Relaxed point defects in ZrPbO4 (P21)

Each is one defect in a periodic cell, named by the atoms that it adds and removes. Nearby atoms may have rearranged, and its site needn't be the most stable one. Unless it was free, the lattice is the bulk crystal's, which may come from another functional.

Zr in place of one O atom (O47Pb12Zr13, charge -1, atomic moments summing to 0.9 μB), loosely relaxed in r2SCAN:
72
Lattice="5.9258 -5.1485 -5.4257 5.9258 5.1485 -5.4257 3.9188 0 11.4182" pbc="T T T"
Pb 9.762 -0.383 -7.495
O 11.774 0.741 -7.449
O 8.159 -1.655 -6.676
O 8.937 1.097 -6.12
O 10.872 -1.266 -5.799
Zr 12.598 0.093 -5.454
Zr 7.276 0.111 -5.417
Zr 9.548 -2.539 -4.996
O 11.32 1.33 -4.565
O 6.049 1.531 -4.63
O 8.161 3.659 -4.516
O 7.651 -4.075 -4.442
O 5.588 -2.586 -4.349
O 8.115 -1.25 -4.186
Zr 5.712 -4.535 -4.061
O 8.577 1.26 -3.599
O 5.319 3.646 -3.379
O 10.33 -1.652 -3.102
Pb 4.55 -0.006 -2.75
Pb 7.124 2.607 -2.799
Pb 6.813 -2.225 -2.234
Pb 14.706 0.028 -2.136
Pb 9.518 0.056 -2.133
O 2.891 -1.624 -1.684
O 11.383 0.9 -1.703
O 6.199 1.112 -1.679
O 7.802 3.866 -1.241
O 3.398 1.119 -1.072
O 8.15 -1.009 -0.934
Zr 1.898 -0.15 -0.662
O 8.08 -3.68 -0.647
O 8.524 1.398 -0.603
O 5.327 -1.171 -0.431
O 10.562 -1.106 -0.228
Zr 12.039 0.171 0.216
Zr 6.748 0.324 0.159
Zr 3.944 -2.494 0.324
Zr 9.044 -2.29 0.546
Zr 9.127 2.901 0.529
O 10.766 1.592 1.021
O 5.262 1.424 1.087
O 7.439 -1.224 1.421
O 7.438 3.926 1.388
O 12.716 -1.281 1.523
O 13.303 1.236 1.843
O 7.885 -3.811 1.908
O 7.864 1.382 1.944
O 4.486 -1.76 2.256
O 9.747 -1.536 2.482
O 9.83 3.523 2.556
Pb 6.309 -2.581 2.707
Pb 11.683 2.414 2.827
Pb 6.29 2.663 2.81
Pb 11.509 -2.619 2.886
Pb 3.521 0.157 3.045
Pb 8.769 0.098 3.392
O 10.684 0.949 3.936
O 5.295 1.303 3.984
O 7.058 -1.142 4.178
O 7.383 3.864 4.325
O 7.744 -3.831 4.734
O 7.748 1.31 4.91
O 4.389 -0.897 5.142
O 9.47 -0.82 5.273
Zr 5.959 0.358 5.656
O 9.658 4.467 5.674
Zr 8.064 -2.177 5.818
Zr 8.401 2.767 6.162
O 4.583 1.493 6.629
O 6.645 -1.23 6.879
O 7.145 1.42 7.377
O 4.681 0.932 9.377

Pb in place of one O atom (O47Pb13Zr12, charge +2), loosely relaxed in r2SCAN:
72
Lattice="5.9258 -5.1485 -5.4257 5.9258 5.1485 -5.4257 3.9188 0 11.4182" pbc="T T T"
Pb 9.892 -0.284 -7.473
O 11.558 0.953 -7.252
O 8.302 -1.456 -6.928
O 8.85 1.157 -6.234
O 11.015 -1.266 -5.896
Zr 7.242 0.113 -5.455
Zr 12.607 0.112 -5.479
Zr 9.679 -2.53 -5.025
O 8.148 3.551 -4.596
O 5.972 1.41 -4.523
O 11.39 1.411 -4.501
O 8.121 -1.336 -4.398
Pb 5.59 -4.457 -4.227
O 5.173 -1.533 -3.773
O 8.625 1.221 -3.621
O 5.278 3.74 -3.456
O 10.385 -1.588 -3.174
Pb 7.078 2.541 -2.898
Pb 4.445 0.022 -2.586
Pb 7.057 -2.365 -2.493
Pb 9.561 0.063 -2.106
Pb 14.756 0.037 -1.971
O 2.849 -1.393 -1.754
O 6.127 1.008 -1.809
O 7.791 4.009 -1.57
O 11.338 1.066 -1.537
O 3.339 1.219 -1.12
O 8.111 -1.074 -1.01
O 8.287 -3.857 -0.708
O 5.253 -1.127 -0.656
O 8.376 1.428 -0.671
Zr 1.906 -0.096 -0.481
O 10.539 -1.133 -0.369
Zr 6.758 0.261 0.113
Zr 3.984 -2.514 0.209
Zr 11.968 0.108 0.331
Zr 9.065 -2.313 0.516
Zr 9.141 2.824 0.555
O 5.369 1.452 1.013
O 10.667 1.479 1.175
O 7.428 3.85 1.206
O 12.782 -1.45 1.404
O 7.43 -1.273 1.377
O 2.531 0.987 1.38
O 7.882 1.355 1.937
O 7.977 -3.772 2.039
O 4.539 -1.55 2.08
O 13.14 1.082 2.249
O 9.966 -1.351 2.269
O 9.891 3.728 2.377
Pb 6.287 -2.579 2.712
Pb 6.291 2.626 2.759
Pb 11.56 -2.675 2.86
Pb 11.552 2.463 2.94
Pb 3.524 0.026 3.1
Pb 8.786 0.039 3.326
O 5.196 1.113 3.796
O 10.572 -4.024 4.177
O 7.157 -1.256 4.196
O 10.321 1.305 4.183
O 7.312 3.844 4.221
O 7.583 1.218 4.87
O 4.362 -1.028 4.955
O 7.797 -3.959 5.116
O 9.625 -1.007 5.102
O 9.785 4.128 5.331
Zr 5.889 0.233 5.616
Zr 8.148 -2.097 5.888
Zr 8.456 2.654 6.02
O 4.659 1.503 6.58
O 6.533 -1.36 6.767
O 7.213 1.215 7.463

Pb in place of one O atom (O47Pb13Zr12, charge +4), loosely relaxed in r2SCAN:
72
Lattice="5.9258 -5.1485 -5.4257 5.9258 5.1485 -5.4257 3.9188 0 11.4182" pbc="T T T"
Pb 9.929 -0.17 -7.47
O 8.39 -1.445 -6.855
O 8.908 1.193 -6.201
O 11.003 -1.117 -5.896
Zr 7.27 0.149 -5.436
Zr 12.647 0.146 -5.397
Zr 9.681 -2.468 -5.021
O 5.982 1.436 -4.532
O 11.369 1.468 -4.53
O 8.15 3.745 -4.509
Pb 5.542 -4.574 -4.413
O 8.032 -1.359 -4.267
O 8.37 -3.905 -3.741
O 5.308 -1.684 -3.635
O 8.6 1.299 -3.641
O 5.218 3.754 -3.442
O 10.432 -1.528 -3.22
Pb 7.04 2.595 -2.891
Pb 7.08 -2.49 -2.574
Pb 4.477 -0.005 -2.561
Pb 9.535 0.076 -2.173
Pb 14.715 -0.007 -2.042
O 5.87 -4.137 -1.928
O 2.833 -1.434 -1.776
O 6.082 1.088 -1.78
O 11.329 1.071 -1.584
O 7.861 3.911 -1.45
O 7.975 -1.179 -1.275
O 3.319 1.172 -0.97
O 8.25 -3.806 -0.778
O 5.232 -1.125 -0.701
Zr 1.861 -0.141 -0.611
O 8.396 1.268 -0.63
O 10.418 -1.067 -0.391
Zr 6.713 0.241 0.104
Zr 3.96 -2.442 0.263
Zr 11.945 0.105 0.271
Zr 9.095 -2.345 0.487
Zr 9.108 2.789 0.507
O 5.339 1.473 0.995
O 10.686 1.482 1.14
O 7.441 3.825 1.226
O 7.457 -1.308 1.273
O 12.71 -1.462 1.383
O 7.922 -3.848 1.946
O 7.859 1.328 1.95
O 4.607 -1.461 2.068
O 13.19 1.066 2.236
O 9.906 -1.415 2.31
O 9.908 3.717 2.325
Pb 6.316 -2.57 2.695
Pb 6.277 2.594 2.762
Pb 11.555 -2.63 2.912
Pb 11.547 2.447 2.882
Pb 3.523 0.015 3.147
Pb 8.799 0.038 3.345
O 5.168 1.151 3.856
O 10.524 -4.037 4.143
O 10.417 1.216 4.145
O 7.201 -1.294 4.191
O 7.276 3.829 4.224
O 7.591 1.177 4.906
O 4.394 -1.052 4.973
O 7.796 -3.966 5.084
O 9.655 -0.993 5.179
O 9.743 4.06 5.288
Zr 5.883 0.211 5.648
Zr 8.209 -2.128 5.9
Zr 8.394 2.629 6.042
O 4.668 1.501 6.605
O 6.652 -1.343 6.815
O 7.23 1.222 7.555

Pb in place of one O atom (O47Pb13Zr12, charge +6), loosely relaxed in r2SCAN:
72
Lattice="5.9258 -5.1485 -5.4257 5.9258 5.1485 -5.4257 3.9188 0 11.4182" pbc="T T T"
Pb 10.175 -0.067 -7.897
O 8.73 -1.683 -7.164
O 11.172 -1.038 -6.176
O 8.964 1.074 -6.204
Pb 7.193 -2.686 -5.978
Zr 12.676 0.146 -5.347
Zr 7.343 0.313 -5.328
O 6.151 -3.746 -4.454
O 6.044 1.539 -4.462
O 8.127 -1.547 -4.423
O 11.333 1.364 -4.344
O 8.393 3.695 -4.141
O 5.677 3.96 -3.683
O 8.46 1.146 -3.586
O 5.229 -1.329 -3.535
O 10.587 -1.488 -3.388
Pb 6.748 -2.446 -2.568
Pb 6.937 2.445 -2.613
Pb 4.063 -0.038 -2.276
Pb 9.578 -0.037 -2.219
Pb 14.714 -0.04 -2.039
O 5.571 -3.784 -1.529
O 11.152 1.186 -1.476
O 5.412 1.431 -1.464
O 2.603 -1.407 -1.449
O 7.948 -1.239 -1.39
O 7.918 3.847 -1.365
O 13.128 -1.288 -1.216
O 8.225 -3.89 -0.956
O 5.231 -1.146 -0.714
O 8.134 1.241 -0.733
O 10.423 -1.1 -0.413
O 2.854 1.051 -0.162
Zr 4.045 -2.553 0.234
Zr 1.237 -0.402 0.166
Zr 6.67 0.089 0.198
Zr 4.222 2.687 0.209
Zr 9.096 -2.446 0.344
Zr 11.939 0.18 0.27
Zr 9.082 2.648 0.5
O 5.407 1.385 1.124
O 7.54 -1.431 1.22
O 10.607 1.39 1.249
O 7.416 3.709 1.192
O 12.891 -1.321 1.41
O 7.935 -3.938 1.877
O 4.937 -1.354 1.956
O 7.883 1.196 1.969
O 13.091 1.293 2.209
O 9.871 -1.544 2.29
O 9.818 3.66 2.286
Pb 11.616 -2.643 2.533
Pb 6.416 -2.657 2.779
Pb 6.343 2.514 2.831
Pb 11.416 2.505 3.054
Pb 3.649 -0.267 3.211
Pb 8.82 -0.079 3.381
O 5.121 1.1 3.856
O 10.653 -4.136 3.973
O 7.276 -1.37 4.304
O 10.41 1.071 4.253
O 7.589 1.186 4.868
O 7.758 -3.978 5.009
O 4.483 -1.23 4.979
O 9.734 3.81 5.042
O 9.703 -1.147 5.326
Zr 5.963 0.066 5.606
Zr 8.445 2.611 6.026
Zr 8.155 -2.387 6.248
O 4.677 1.406 6.444
O 6.6 -1.39 6.931
O 7.264 1.167 7.513

Pb in place of one O atom (O47Pb13Zr12, charge -2), loosely relaxed in r2SCAN:
72
Lattice="5.9258 -5.1485 -5.4257 5.9258 5.1485 -5.4257 3.9188 0 11.4182" pbc="T T T"
Pb 9.871 -0.301 -7.609
O 11.663 0.831 -7.381
O 8.294 -1.486 -6.933
O 8.962 1.07 -6.178
O 10.884 -1.261 -5.936
Zr 12.499 0.042 -5.55
Zr 7.251 0.12 -5.562
Zr 9.532 -2.57 -5.131
O 6.038 1.397 -4.576
O 8.061 -3.937 -4.463
O 11.392 1.347 -4.478
O 8.171 3.673 -4.499
O 8.09 -1.242 -4.4
Pb 5.646 -4.49 -4.341
O 5.349 -2.217 -4.087
O 8.625 1.267 -3.583
O 5.246 3.523 -3.392
O 10.263 -1.612 -3.202
Pb 4.583 -0.07 -2.775
Pb 7.105 2.584 -2.844
Pb 7.121 -2.427 -2.505
Pb 9.546 0.071 -2.085
Pb 14.677 -0.03 -1.948
O 6.207 1.138 -1.659
O 2.892 -1.564 -1.644
O 11.439 0.9 -1.59
O 3.331 1.203 -1.276
O 7.781 3.81 -1.235
O 8.075 -1.056 -0.969
Zr 1.913 -0.101 -0.62
O 8.558 1.348 -0.576
O 8.092 -3.772 -0.419
O 5.322 -1.181 -0.416
O 10.529 -1.199 -0.413
O 13.661 1.109 -0.248
Zr 6.728 0.303 0.117
Zr 3.961 -2.51 0.298
Zr 11.86 0.082 0.414
Zr 9.072 2.955 0.499
Zr 9.03 -2.278 0.567
O 5.239 1.444 1.028
O 10.688 1.637 1.072
O 7.407 4.072 1.408
O 12.865 -1.348 1.464
O 7.523 -1.139 1.508
O 7.831 1.485 1.92
O 10.2 -1.093 2.142
O 4.507 -1.728 2.214
O 12.991 1.05 2.305
O 9.906 3.79 2.339
O 8.192 -3.443 2.405
Pb 6.278 -2.602 2.725
Pb 6.21 2.707 2.753
Pb 11.528 -2.682 2.851
Pb 11.554 2.529 2.902
Pb 3.537 0.131 3.055
Pb 8.756 0.06 3.252
O 5.347 1.247 3.926
O 10.421 1.223 4.068
O 10.497 -4.021 4.165
O 7.071 -1.19 4.173
O 7.295 3.776 4.293
O 7.762 1.141 4.908
O 4.409 -0.96 5.04
O 9.614 -1.024 4.99
O 9.832 3.979 5.18
Zr 5.943 0.305 5.63
Zr 8.116 -2.148 5.756
Zr 8.457 2.649 6.053
O 4.58 1.516 6.599
O 6.66 -1.302 6.819
O 7.083 1.322 7.294

Pb in place of one O atom (O47Pb13Zr12, charge -4), loosely relaxed in r2SCAN:
72
Lattice="5.9258 -5.1485 -5.4257 5.9258 5.1485 -5.4257 3.9188 0 11.4182" pbc="T T T"
Pb 10.149 -0.029 -7.864
O 8.504 -1.256 -7.105
O 9.073 1.299 -6.484
O 10.973 -0.979 -5.825
Zr 7.399 0.231 -5.621
Zr 12.653 0.191 -5.511
Zr 9.654 -2.458 -5.408
O 5.975 -3.669 -4.747
O 5.979 1.41 -4.691
O 11.449 1.584 -4.73
O 8.346 -1.172 -4.525
O 8.107 3.873 -4.333
O 8.372 1.376 -4.051
O 4.877 -1.763 -3.323
O 5.085 3.379 -3.277
O 10.182 2.807 -2.961
Pb 6.884 -2.516 -2.93
Pb 6.96 2.519 -2.893
Pb 4.21 -0.032 -2.463
Pb 9.42 0.27 -2.355
O 6.107 -4.396 -2.037
Pb 9.692 -2.653 -2.001
Pb 14.73 -0.016 -1.932
O 6.1 0.788 -1.932
O 11.519 0.671 -1.707
O 2.6 -1.257 -1.573
O 3.046 1.35 -1.336
O 7.747 3.758 -1.322
O 8.292 1.368 -0.757
O 7.938 -1.244 -0.676
O 8.424 -3.839 -0.488
O 4.994 -0.923 -0.323
O 10.5 -1.348 -0.216
Zr 1.49 0.256 -0.168
Zr 6.726 0.223 0.143
Zr 3.829 -2.457 0.283
Zr 11.947 0.074 0.272
Zr 9.097 2.794 0.48
O 5.38 1.668 0.728
Zr 8.88 -2.272 0.834
O 10.675 1.483 1.001
O 2.623 1.356 1.147
O 7.679 4.104 1.243
O 12.723 -1.406 1.497
O 7.198 -1.161 1.717
O 8.001 1.297 1.847
O 13.063 1.163 2.089
O 7.966 -3.688 2.18
O 9.894 -1.366 2.446
O 9.828 3.603 2.438
Pb 6.523 2.728 2.696
Pb 11.613 -2.663 2.882
Pb 11.604 2.548 2.922
Pb 6.275 -2.649 2.996
Pb 3.512 -0.343 2.967
Pb 8.719 0.013 3.48
O 5.424 0.954 3.858
O 10.459 -4.004 4.038
O 10.5 1.122 3.998
O 7.256 -1.337 4.389
O 7.442 3.856 4.479
O 7.725 1.222 4.917
O 7.667 -3.912 4.99
O 4.504 -1.19 5.048
O 9.701 -1.042 5.355
O 9.799 4.067 5.414
Zr 5.949 0.205 5.651
Zr 8.368 -2.395 6.108
Zr 8.447 2.734 6.113
O 4.658 1.47 6.635
O 6.636 -1.402 6.835
O 7.191 1.166 7.412

Pb in place of one O atom (O47Pb13Zr12, charge +3, atomic moments summing to 0.9 μB), loosely relaxed in r2SCAN:
72
Lattice="5.9258 -5.1485 -5.4257 5.9258 5.1485 -5.4257 3.9188 0 11.4182" pbc="T T T"
Pb 9.925 -0.224 -7.457
O 8.359 -1.449 -6.883
O 8.876 1.185 -6.226
O 11.019 -1.192 -5.884
Zr 7.265 0.138 -5.438
Zr 12.636 0.13 -5.426
Zr 9.692 -2.497 -5.018
O 5.975 1.414 -4.522
O 11.37 1.431 -4.509
O 8.157 3.644 -4.536
Pb 5.505 -4.535 -4.361
O 8.079 -1.351 -4.329
O 5.225 -1.604 -3.709
O 8.603 1.252 -3.636
O 5.241 3.736 -3.449
O 10.419 -1.563 -3.196
Pb 7.053 2.568 -2.89
Pb 7.053 -2.449 -2.558
Pb 4.453 0.007 -2.574
Pb 9.549 0.064 -2.15
Pb 14.746 0.014 -2.004
O 5.758 -4.181 -1.868
O 6.096 1.054 -1.789
O 2.822 -1.383 -1.744
O 11.323 1.076 -1.551
O 7.845 3.936 -1.491
O 8.04 -1.145 -1.174
O 3.348 1.2 -1.043
O 8.27 -3.84 -0.753
O 5.244 -1.134 -0.687
O 8.392 1.323 -0.643
Zr 1.894 -0.074 -0.491
O 10.467 -1.09 -0.377
Zr 6.734 0.24 0.102
Zr 3.972 -2.473 0.234
Zr 11.946 0.112 0.311
Zr 9.083 -2.337 0.486
Zr 9.125 2.804 0.52
O 5.358 1.452 1.007
O 10.673 1.486 1.175
O 7.44 3.828 1.215
O 7.457 -1.302 1.308
O 12.752 -1.458 1.377
O 2.477 1.102 1.507
O 7.871 1.335 1.942
O 7.946 -3.823 1.985
O 4.591 -1.498 2.065
O 9.953 -1.371 2.282
O 13.139 1.06 2.253
O 9.906 3.737 2.337
Pb 6.306 -2.58 2.702
Pb 6.293 2.602 2.763
Pb 11.566 -2.646 2.887
Pb 11.546 2.473 2.928
Pb 3.522 0.016 3.113
Pb 8.806 0.044 3.332
O 5.161 1.148 3.836
O 10.556 -4.021 4.175
O 7.187 -1.273 4.18
O 10.342 1.301 4.187
O 7.298 3.839 4.217
O 7.576 1.196 4.882
O 4.387 -1.046 4.956
O 7.791 -3.957 5.104
O 9.65 -0.99 5.137
O 9.767 4.103 5.316
Zr 5.878 0.224 5.632
Zr 8.18 -2.098 5.884
Zr 8.431 2.631 6.022
O 4.66 1.503 6.598
O 6.595 -1.347 6.788
O 7.221 1.226 7.507

Pb in place of one O atom (O47Pb13Zr12, charge +5, atomic moments summing to 0.8 μB), loosely relaxed in r2SCAN:
72
Lattice="5.9258 -5.1485 -5.4257 5.9258 5.1485 -5.4257 3.9188 0 11.4182" pbc="T T T"
Pb 10.16 -0.079 -7.9
O 8.722 -1.706 -7.152
O 11.152 -1.051 -6.18
O 8.962 1.037 -6.203
Pb 7.192 -2.711 -5.953
Zr 12.653 0.141 -5.336
Zr 7.338 0.296 -5.323
O 6.035 1.519 -4.459
O 6.169 -3.774 -4.434
O 8.145 -1.574 -4.421
O 11.297 1.304 -4.325
O 8.334 3.536 -4.258
O 5.662 3.949 -3.694
O 8.427 1.075 -3.562
O 5.253 -1.351 -3.532
O 10.597 -1.505 -3.39
Pb 6.961 2.451 -2.614
Pb 6.77 -2.471 -2.537
Pb 4.091 -0.042 -2.287
Pb 9.597 -0.049 -2.216
Pb 14.703 -0.035 -2.038
O 5.528 -3.777 -1.522
O 2.624 -1.417 -1.49
O 11.163 1.173 -1.467
O 5.427 1.43 -1.466
O 7.951 -1.214 -1.381
O 7.887 3.861 -1.362
O 13.139 -1.277 -1.189
O 8.125 -3.798 -0.832
O 5.254 -1.147 -0.727
O 8.152 1.261 -0.724
O 10.424 -1.092 -0.396
O 2.87 1.017 -0.178
Zr 1.247 -0.439 0.135
Zr 4.069 -2.576 0.204
Zr 6.692 0.101 0.188
Zr 4.228 2.668 0.207
Zr 11.944 0.187 0.285
Zr 9.088 -2.428 0.388
Zr 9.095 2.713 0.447
O 5.425 1.377 1.123
O 10.614 1.437 1.215
O 7.435 3.736 1.221
O 7.558 -1.377 1.263
O 12.88 -1.323 1.428
O 7.914 -3.903 1.923
O 4.915 -1.41 1.908
O 7.913 1.231 1.975
O 13.081 1.292 2.205
O 9.893 -1.527 2.313
O 9.84 3.71 2.253
Pb 11.613 -2.659 2.552
Pb 6.373 -2.634 2.782
Pb 6.371 2.53 2.836
Pb 11.4 2.513 3.036
Pb 3.601 -0.1 3.053
Pb 8.808 -0.075 3.386
O 5.179 1.173 3.895
O 10.648 -4.154 3.992
O 10.442 1.04 4.228
O 7.277 -1.373 4.309
O 4.457 -1.173 4.896
O 7.626 1.166 4.897
O 7.769 -3.979 5.033
O 9.745 3.772 5.018
O 9.712 -1.162 5.329
Zr 5.927 0.071 5.572
Zr 8.443 2.61 6.047
Zr 8.154 -2.376 6.253
O 4.657 1.396 6.48
O 6.603 -1.376 6.92
O 7.273 1.179 7.527

Pb in place of one O atom (O47Pb13Zr12, charge -3, atomic moments summing to 0.9 μB), loosely relaxed in r2SCAN:
72
Lattice="5.9258 -5.1485 -5.4257 5.9258 5.1485 -5.4257 3.9188 0 11.4182" pbc="T T T"
Pb 10.143 -0.031 -7.851
O 8.507 -1.256 -7.094
O 9.049 1.304 -6.495
O 10.981 -0.988 -5.81
Zr 7.4 0.225 -5.62
Zr 12.656 0.204 -5.478
Zr 9.68 -2.459 -5.369
O 6.034 -3.613 -4.759
O 5.958 1.403 -4.713
O 11.419 1.585 -4.718
O 8.329 -1.202 -4.518
O 8.11 3.891 -4.298
O 8.365 1.394 -4.069
O 4.848 -1.752 -3.321
O 5.063 3.372 -3.278
Pb 6.854 -2.489 -2.877
Pb 6.934 2.524 -2.911
Pb 4.202 -0.024 -2.433
Pb 9.415 0.333 -2.352
O 6.083 -4.387 -2.009
Pb 9.73 -2.537 -2.041
Pb 14.739 0.003 -1.946
O 6.104 0.793 -1.937
O 11.519 0.718 -1.701
O 2.595 -1.263 -1.552
O 7.748 3.788 -1.355
O 3.037 1.346 -1.263
O 8.272 1.403 -0.754
O 7.986 -1.236 -0.686
O 8.437 -3.845 -0.574
O 5.009 -0.921 -0.347
O 10.537 -1.345 -0.202
Zr 1.474 0.26 -0.135
Zr 6.74 0.216 0.139
Zr 3.814 -2.434 0.263
Zr 11.977 0.089 0.27
Zr 9.106 2.772 0.512
O 5.422 1.672 0.731
Zr 8.915 -2.293 0.811
O 10.691 1.477 1.018
O 7.639 4.046 1.237
O 2.712 1.287 1.281
O 12.723 -1.406 1.499
O 7.235 -1.192 1.686
O 8.034 1.251 1.848
O 7.937 -3.751 2.084
O 13.086 1.173 2.081
O 4.284 -2.231 2.422
O 9.881 -1.429 2.462
O 9.822 3.592 2.454
Pb 6.563 2.658 2.742
Pb 11.627 -2.667 2.89
Pb 11.611 2.537 2.934
Pb 6.291 -2.641 2.953
Pb 3.464 -0.325 3.008
Pb 8.729 -0.014 3.488
O 5.3 0.823 3.738
O 10.49 -4.038 4.02
O 10.477 1.123 4.007
O 7.242 -1.331 4.378
O 7.468 3.895 4.488
O 7.605 1.254 4.859
O 7.695 -3.888 4.973
O 4.478 -1.204 5.049
O 9.684 -1.027 5.349
O 9.813 4.074 5.453
Zr 5.928 0.163 5.649
Zr 8.367 -2.383 6.115
Zr 8.433 2.731 6.1
O 4.671 1.451 6.601
O 6.616 -1.394 6.827
O 7.197 1.163 7.432
